Relaxed structures: P63/mmc Mg(0001) on Pm-3m ScRh3(111)

3 cells of Mg(0001) on 1 of ScRh3(111), with [01-10] along [10-1]; the film is strained by +1.1% and +1.1% in the plane and −0.4% along its normal. The learned potential PET-MAD placed the film on the substrate, for up to three pairs of terminations. DFT then relaxed up to 6 Å on each side of the interface, with the rest of the substrate held and the rest of the film rigid, and the same atoms of each slab alone.

The interface (Mg15Rh18Sc6), relaxed in r2SCAN+rVV10:
39
Lattice="5.5025 0 0 -2.7513 4.7653 0 0 0 38.4" pbc="T T F"
Sc 2.754 1.59 7.281
Rh 0.002 1.598 7.367
Rh -1.369 3.971 7.364
Rh 1.371 3.97 7.364
Rh 1.388 0.804 9.522
Rh 4.114 0.802 9.525
Rh 2.75 3.162 9.523
Sc -0.002 3.181 9.558
Sc 0 0 11.766
Rh 2.751 0 11.766
Rh -1.376 2.383 11.766
Rh 1.376 2.383 11.766
Rh 0.008 1.598 14.026
Sc 2.756 1.587 13.99
Rh -1.356 3.962 14.029
Rh 1.36 3.957 14.018
Rh 1.418 0.811 16.239
Rh 4.137 0.786 16.211
Rh 2.755 3.185 16.214
Sc -0.005 3.171 16.324
Sc 0.089 0.05 18.287
Rh 3.972 2.296 18.422
Rh 1.325 2.424 18.574
Rh 0.026 4.706 18.629
Mg -0.614 2.899 20.702
Mg 2.137 1.285 20.761
Mg 1.892 4.342 20.948
Mg 0.199 1.273 23.383
Mg 2.96 2.824 23.417
Mg 0.162 4.424 23.46
Mg 2.006 1.233 25.992
Mg -0.745 2.821 25.992
Mg 2.006 4.41 25.992
Mg 0.172 1.23 28.575
Mg 2.923 2.818 28.575
Mg 0.172 4.407 28.575
Mg 2.006 1.233 31.177
Mg -0.745 2.821 31.177
Mg 2.006 4.41 31.177

The strained slab of P63/mmc Mg(0001) alone (Mg15), relaxed in r2SCAN+rVV10:
15
Lattice="5.5025 0 0 -2.7513 4.7653 0 0 0 24" pbc="T T F"
Mg 2.019 1.235 6.818
Mg -0.732 2.825 6.818
Mg 2.018 4.412 6.818
Mg 0.18 1.233 9.417
Mg 2.931 2.821 9.419
Mg 0.18 4.41 9.418
Mg 2.018 1.236 11.997
Mg -0.733 2.824 11.997
Mg 2.018 4.412 11.997
Mg 0.184 1.232 14.58
Mg 2.935 2.82 14.58
Mg 0.184 4.409 14.58
Mg 2.019 1.235 17.182
Mg -0.733 2.824 17.182
Mg 2.019 4.412 17.182
